Relaxed structures from a DFT study of the aqueous cleavage of the Zr-O bond of ZrF3-OZr(OH)3 (a cluster model of ZrO2) by OH⁻; 3 further explicit waters, hydrolysis

They can include metastable forms and fragments. Learned potentials proposed many of the starting structures.

The reactants' complex (3 F, 10 H, 8 O and 2 Zr atoms, charge -1, singlet), relaxed in B3LYP-D4 in a continuum of water:
23
pbc="F F F"
O -2.52 1.447 -2.054
Zr -1.452 0.508 -0.61
O -1.544 -1.507 -0.161
O -2.531 1.124 0.99
O 0.29 1.138 -0.014
Zr 2.065 0.274 0.416
F 1.757 0.578 2.425
F 3.615 -0.975 0.862
F 3.228 1.885 0.239
O -0.899 0.738 3.26
O 2.177 -0.333 -1.581
O 0.905 -1.693 0.825
O -0.271 -0.358 -2.423
H -2.143 1.817 -2.864
H -2.188 -1.805 0.498
H -3.486 1.12 1.141
H -1.466 0.88 2.468
H -0.035 -1.738 0.468
H 2.773 -1.025 -1.898
H 1.348 -2.51 0.55
H -0.36 0.124 -3.259
H 0.721 -0.383 -2.198
H 0.017 0.695 2.92

The products' complex (3 F, 10 H, 8 O and 2 Zr atoms, charge -1, singlet), relaxed in B3LYP-D4 in a continuum of water:
23
pbc="F F F"
O 3.683 1.206 0.029
Zr 1.934 0.821 -0.847
O 2.464 1.481 -2.689
O 1.915 -1.156 -0.62
O 0.761 1.894 0.463
Zr -2.075 -1.301 1.099
F -1.563 -2.201 2.84
F -3.554 -0.307 2.038
F -0.489 -2.159 0.132
O -0.557 0.197 1.97
O -3.333 -2.707 0.397
O -2.134 0.118 -0.435
O -0.107 0.695 -1.878
H 4.297 1.943 0.144
H 3.391 1.663 -2.899
H 1.076 -1.595 -0.358
H -0.057 0.868 1.404
H -2.66 0.924 -0.333
H -3.128 -3.474 -0.155
H 1.18 2.562 1.025
H -0.16 0.164 -2.686
H -0.931 0.458 -1.31
H 0.047 -0.093 2.67
